Relaxed structures from a DFT study of SiH2I2 adsorbed on α-cristobalite SiO2(101) with 4.9 single silanols per nm²

They can include metastable forms and reference structures, such as a clean host or a free molecule. Learned potentials proposed many of the starting structures, and made any amorphous part.

A slab (H18I2O64Si33), relaxed in r2SCAN+rVV10 with the first 40 atoms held:
117
Lattice="12.8567 0 0 -2.0524 12.6918 0 0 0 29" pbc="T T F"
H 7.08 2.814 5
H 3.353 5.987 5
H -0.375 9.16 5
H 8.755 12.333 5
H 1.73 0.184 5.474
H 10.859 3.357 5.474
H 7.132 6.53 5.474
H 3.405 9.703 5.474
O 5.86 1.102 6.332
O 2.133 4.275 6.332
O 11.262 7.448 6.332
O 7.535 10.621 6.332
Si 6.589 2.542 6.355
Si 2.862 5.715 6.355
Si -0.866 8.888 6.355
Si 8.264 12.061 6.355
Si 2.254 0.294 6.843
O 9.267 0.518 6.773
Si 11.383 3.467 6.843
O 5.539 3.691 6.773
Si 7.656 6.64 6.843
O 1.812 6.864 6.773
Si 3.929 9.813 6.843
O 10.941 10.037 6.773
O 0 2.816 6.898
O 9.129 5.989 6.898
O 5.402 9.162 6.898
O 1.675 12.335 6.898
Si 5.232 0.017 7.345
O 2.383 1.84 7.29
Si 1.505 3.19 7.345
O 11.512 5.013 7.29
Si 10.634 6.363 7.345
O 7.785 8.186 7.29
Si 6.907 9.536 7.345
O 4.058 11.358 7.29
O 7.806 2.577 7.414
O 4.078 5.75 7.414
O 0.351 8.923 7.414
O 9.48 12.096 7.414
Si 9.107 1.72 7.848
O 10.407 2.677 7.863
Si 5.378 4.89 7.853
O 6.678 5.849 7.863
Si 1.65 8.065 7.853
O 2.952 9.02 7.864
Si 10.78 11.238 7.853
O -0.775 12.195 7.863
O 5.246 0.665 8.82
O 1.525 3.834 8.824
O 10.647 7.017 8.82
O 6.904 10.172 8.829
O 8.934 1.133 9.343
O 5.2 4.297 9.345
O 1.456 7.49 9.351
O 10.595 10.666 9.353
O 9.149 5.403 10.24
O 1.715 11.718 10.242
Si 4.56 0.438 10.256
O 0.046 2.207 10.257
Si 0.846 3.615 10.265
Si 9.961 6.803 10.259
O 5.432 8.577 10.31
Si 6.234 9.982 10.283
O 3.551 1.658 10.577
O -0.161 4.836 10.583
O 8.966 8.028 10.595
O 5.251 11.224 10.599
Si 9.397 1.395 10.871
Si 5.659 4.542 10.881
Si 1.927 7.713 10.886
Si 11.065 10.896 10.887
O 3.388 7.089 11.143
O 10.857 0.782 11.178
O 9.522 2.972 11.186
O 7.127 3.938 11.167
O 5.774 6.116 11.2
O 2.051 9.284 11.239
O -0.326 10.284 11.154
O -1.671 12.467 11.237
O 5.711 0.464 11.39
Si 12.41 1.15 11.39
O 2 3.632 11.4
Si 8.674 4.334 11.369
O 11.12 6.804 11.39
Si 4.931 7.48 11.402
O 7.411 10.009 11.395
Si 1.224 10.661 11.379
Si 3.33 2.771 11.736
Si -0.407 5.951 11.734
Si 8.729 9.145 11.747
O 8.324 0.657 11.831
O 4.596 3.771 11.83
O 0.858 6.95 11.836
O 10.005 10.134 11.842
Si 5.006 12.34 11.753
O 8.945 4.978 12.842
O 1.468 11.333 12.843
O -0.191 1.807 12.862
O 5.126 8.056 12.903
H 9.871 4.987 13.123
O -0.77 5.217 13.146
H 0.725 1.772 13.174
O 2.99 2.035 13.152
H 6.032 8.161 13.216
O 8.383 8.431 13.171
H 2.359 11.239 13.208
O 4.668 11.652 13.182
H 3.402 1.18 13.319
H -0.329 4.384 13.342
H 8.788 7.579 13.36
H 10.069 2.248 13.738
H 5.398 11.363 13.742
I 7.905 11.911 14.849
Si 9.488 1.629 14.941
I 7.116 2.167 15.023
H 10.122 2.133 16.175

A slab (H18I2O64Si33), relaxed in r2SCAN+rVV10 with the first 40 atoms held:
117
Lattice="12.8567 0 0 -2.0524 12.6918 0 0 0 29" pbc="T T F"
H 7.08 2.814 5
H 3.353 5.987 5
H -0.375 9.16 5
H 8.755 12.333 5
H 1.73 0.184 5.474
H 10.859 3.357 5.474
H 7.132 6.53 5.474
H 3.405 9.703 5.474
O 5.86 1.102 6.332
O 2.133 4.275 6.332
O 11.262 7.448 6.332
O 7.535 10.621 6.332
Si 6.589 2.542 6.355
Si 2.862 5.715 6.355
Si -0.866 8.888 6.355
Si 8.264 12.061 6.355
Si 2.254 0.294 6.843
O 9.267 0.518 6.773
Si 11.383 3.467 6.843
O 5.539 3.691 6.773
Si 7.656 6.64 6.843
O 1.812 6.864 6.773
Si 3.929 9.813 6.843
O 10.941 10.037 6.773
O 0 2.816 6.898
O 9.129 5.989 6.898
O 5.402 9.162 6.898
O 1.675 12.335 6.898
Si 5.232 0.017 7.345
O 2.383 1.84 7.29
Si 1.505 3.19 7.345
O 11.512 5.013 7.29
Si 10.634 6.363 7.345
O 7.785 8.186 7.29
Si 6.907 9.536 7.345
O 4.058 11.358 7.29
O 7.806 2.577 7.414
O 4.078 5.75 7.414
O 0.351 8.923 7.414
O 9.48 12.096 7.414
Si 9.107 1.719 7.845
O 10.407 2.676 7.864
Si 5.379 4.89 7.853
O 6.678 5.849 7.863
Si 1.65 8.064 7.853
O 2.952 9.02 7.864
Si 10.78 11.238 7.851
O -0.775 12.194 7.863
O 5.255 0.656 8.826
O 1.519 3.837 8.824
O 10.651 7.017 8.819
O 6.902 10.174 8.83
O 8.924 1.122 9.332
O 5.204 4.296 9.345
O 10.592 10.658 9.348
O 1.458 7.488 9.351
O 9.167 5.394 10.243
O 1.739 11.699 10.248
Si 4.578 0.422 10.267
O 0.073 2.188 10.256
Si 0.857 3.605 10.273
Si 9.974 6.795 10.261
O 5.454 8.559 10.308
Si 6.249 9.969 10.29
O 3.566 1.638 10.591
O -0.159 4.813 10.616
O 8.971 8.012 10.6
O 5.262 11.2 10.638
Si 9.413 1.383 10.851
Si 5.676 4.527 10.879
Si 1.942 7.699 10.884
Si 11.081 10.878 10.877
O 10.871 0.752 11.125
O 3.405 7.073 11.126
O -0.31 10.258 11.122
O 9.551 2.96 11.159
O 7.146 3.918 11.152
O 5.794 6.1 11.21
O 2.07 9.267 11.249
O -1.652 12.447 11.233
O 5.726 0.444 11.407
Si 12.419 1.125 11.373
O 2.023 3.627 11.394
Si 8.694 4.313 11.36
O 11.138 6.803 11.385
Si 4.947 7.463 11.398
O 7.431 9.997 11.397
Si 1.235 10.64 11.374
Si 3.344 2.76 11.743
Si 8.747 9.133 11.749
O 8.341 0.665 11.826
O 4.619 3.752 11.829
Si -0.398 5.946 11.751
O 0.88 6.932 11.838
O 10.031 10.11 11.838
Si 5.032 12.339 11.771
O 8.953 4.929 12.845
O 1.448 11.309 12.845
O -0.235 1.771 12.853
O 5.13 8.048 12.897
H 9.876 4.944 13.137
H 0.661 1.745 13.214
O 2.996 2.04 13.162
O -0.787 5.263 13.177
H 6.034 8.122 13.226
O 8.401 8.434 13.18
H 2.319 11.19 13.243
O 4.738 11.705 13.236
H 3.413 1.193 13.348
H 8.855 7.617 13.409
H -0.297 4.498 13.492
H 9.949 2.192 13.628
H 5.481 11.344 13.731
I 8.308 11.854 14.718
Si 9.96 1.565 14.957
H 8.676 1.735 15.665
I 11.696 2.658 16.281

A slab (H18I2O64Si33), relaxed in r2SCAN+rVV10 with the first 40 atoms held:
117
Lattice="12.8567 0 0 -2.0524 12.6918 0 0 0 29" pbc="T T F"
H 7.08 2.814 5
H 3.353 5.987 5
H -0.375 9.16 5
H 8.755 12.333 5
H 1.73 0.184 5.474
H 10.859 3.357 5.474
H 7.132 6.53 5.474
H 3.405 9.703 5.474
O 5.86 1.102 6.332
O 2.133 4.275 6.332
O 11.262 7.448 6.332
O 7.535 10.621 6.332
Si 6.589 2.542 6.355
Si 2.862 5.715 6.355
Si -0.866 8.888 6.355
Si 8.264 12.061 6.355
Si 2.254 0.294 6.843
O 9.267 0.518 6.773
Si 11.383 3.467 6.843
O 5.539 3.691 6.773
Si 7.656 6.64 6.843
O 1.812 6.864 6.773
Si 3.929 9.813 6.843
O 10.941 10.037 6.773
O 0 2.816 6.898
O 9.129 5.989 6.898
O 5.402 9.162 6.898
O 1.675 12.335 6.898
Si 5.232 0.017 7.345
O 2.383 1.84 7.29
Si 1.505 3.19 7.345
O 11.512 5.013 7.29
Si 10.634 6.363 7.345
O 7.785 8.186 7.29
Si 6.907 9.536 7.345
O 4.058 11.358 7.29
O 7.806 2.577 7.414
O 4.078 5.75 7.414
O 0.351 8.923 7.414
O 9.48 12.096 7.414
Si 10.775 11.238 7.849
Si 9.107 1.72 7.852
O 10.409 2.676 7.863
Si 5.377 4.892 7.855
O 6.68 5.846 7.864
Si 1.65 8.067 7.855
O 2.955 9.018 7.864
O -0.773 12.187 7.866
O 5.264 0.626 8.838
O 1.539 3.827 8.825
O 10.669 7 8.824
O 6.925 10.17 8.827
O 10.527 10.67 9.34
O 8.927 1.156 9.354
O 5.182 4.325 9.357
O 1.447 7.524 9.365
O 0.122 2.109 10.217
O 9.198 5.316 10.205
O 5.481 8.493 10.242
Si 4.617 0.37 10.292
Si 0.877 3.542 10.262
Si 9.993 6.727 10.257
Si 6.265 9.913 10.273
O 1.757 11.654 10.268
O 3.6 1.584 10.616
O -0.169 4.724 10.605
O 8.975 7.929 10.601
O 5.25 11.116 10.624
Si 9.405 1.362 10.889
Si 5.656 4.52 10.895
Si 1.913 7.69 10.907
Si 11.042 10.837 10.863
O -0.344 10.195 10.997
O 10.88 0.754 11.127
O 7.133 3.916 11.125
O 3.393 7.092 11.123
O 9.52 2.927 11.28
O 5.762 6.083 11.293
O -1.674 12.39 11.288
O 5.77 0.377 11.422
Si 12.432 1.097 11.369
O 2.034 3.569 11.391
Si 8.677 4.299 11.361
O 11.146 6.714 11.391
Si 4.937 7.467 11.379
O 1.999 9.237 11.38
O 7.432 9.914 11.392
Si 1.166 10.624 11.37
Si -0.39 5.85 11.748
O 8.354 0.585 11.83
Si 3.357 2.708 11.756
O 4.616 3.72 11.842
O 0.881 6.848 11.827
Si 8.746 9.047 11.751
O 10.018 10.046 11.836
Si 5.064 12.238 11.788
O -0.192 1.813 12.818
O 8.889 5.025 12.81
O 5.11 8.167 12.841
O 1.292 11.415 12.788
H 0.711 1.764 13.162
O 3.011 1.983 13.172
H -0.427 4.195 13.248
H 9.78 4.963 13.181
O -0.698 5.119 13.172
H 6.005 8.199 13.201
O 8.436 8.317 13.173
O 4.94 11.539 13.24
H 3.373 1.099 13.304
H 8.696 7.392 13.256
H 4.728 10.599 13.261
H 1.413 10.899 13.595
H 1.689 6.819 14.482
I -0.962 8.686 14.55
Si 1.138 7.813 15.42
I 2.771 9.633 15.638
H 0.913 7.255 16.767

A slab (H18I2O64Si33), relaxed in r2SCAN+rVV10 with the first 40 atoms held:
117
Lattice="12.8567 0 0 -2.0524 12.6918 0 0 0 29" pbc="T T F"
H 7.08 2.814 5
H 3.353 5.987 5
H -0.375 9.16 5
H 8.755 12.333 5
H 1.73 0.184 5.474
H 10.859 3.357 5.474
H 7.132 6.53 5.474
H 3.405 9.703 5.474
O 5.86 1.102 6.332
O 2.133 4.275 6.332
O 11.262 7.448 6.332
O 7.535 10.621 6.332
Si 6.589 2.542 6.355
Si 2.862 5.715 6.355
Si -0.866 8.888 6.355
Si 8.264 12.061 6.355
Si 2.254 0.294 6.843
O 9.267 0.518 6.773
Si 11.383 3.467 6.843
O 5.539 3.691 6.773
Si 7.656 6.64 6.843
O 1.812 6.864 6.773
Si 3.929 9.813 6.843
O 10.941 10.037 6.773
O 0 2.816 6.898
O 9.129 5.989 6.898
O 5.402 9.162 6.898
O 1.675 12.335 6.898
Si 5.232 0.017 7.345
O 2.383 1.84 7.29
Si 1.505 3.19 7.345
O 11.512 5.013 7.29
Si 10.634 6.363 7.345
O 7.785 8.186 7.29
Si 6.907 9.536 7.345
O 4.058 11.358 7.29
O 7.806 2.577 7.414
O 4.078 5.75 7.414
O 0.351 8.923 7.414
O 9.48 12.096 7.414
Si 10.775 11.238 7.849
Si 9.108 1.72 7.852
O 10.409 2.676 7.863
Si 5.377 4.891 7.854
O 6.68 5.847 7.864
Si 1.649 8.066 7.851
O 2.954 9.018 7.865
O -0.772 12.186 7.866
O 5.265 0.629 8.837
O 1.544 3.832 8.822
O 10.675 7.003 8.823
O 6.912 10.157 8.836
O 10.53 10.671 9.34
O 8.935 1.157 9.354
O 5.185 4.314 9.351
O 1.435 7.508 9.352
O 0.158 2.089 10.206
O 9.203 5.319 10.194
Si 4.635 0.367 10.296
Si 0.89 3.533 10.259
Si 10.001 6.727 10.256
O 5.49 8.505 10.303
Si 6.28 9.92 10.302
O 1.811 11.633 10.285
O 3.601 1.565 10.629
O -0.175 4.695 10.61
O 8.987 7.928 10.607
O 5.279 11.132 10.665
Si 9.433 1.37 10.882
Si 5.671 4.51 10.885
Si 1.92 7.658 10.888
Si 11.06 10.829 10.859
O -0.324 10.183 10.975
O 10.906 0.755 11.11
O 7.149 3.901 11.106
O 3.397 7.046 11.076
O 9.55 2.936 11.267
Si 8.689 4.297 11.349
O 5.778 6.071 11.278
O -1.651 12.379 11.293
O 5.791 0.395 11.422
Si 12.459 1.088 11.362
O 2.05 3.569 11.386
O 11.156 6.702 11.39
Si 4.927 7.44 11.393
O 2.011 9.203 11.365
O 7.465 9.917 11.403
Si 1.188 10.595 11.358
Si -0.387 5.83 11.746
O 8.391 0.604 11.839
Si 3.369 2.706 11.755
O 4.636 3.707 11.835
O 0.892 6.816 11.813
Si 8.773 9.042 11.765
O 10.051 10.036 11.843
Si 5.091 12.273 11.809
O -0.17 1.81 12.809
O 8.888 5.024 12.799
O 1.316 11.369 12.789
O 5.008 8.068 12.888
H 0.735 1.772 13.151
O 3.015 2.002 13.182
H 9.775 4.961 13.178
O -0.692 5.111 13.177
H 8.674 7.367 13.238
H 5.877 8.277 13.248
O 8.496 8.314 13.19
H -0.429 4.186 13.255
O 4.996 11.644 13.293
H 3.429 1.149 13.354
H 4.331 10.971 13.467
H 0.982 10.9 13.564
H 2.174 7.17 14.152
I -0.633 8.754 14.555
Si 1.558 7.917 15.262
I 3.034 9.779 15.844
H 1.365 7.094 16.471
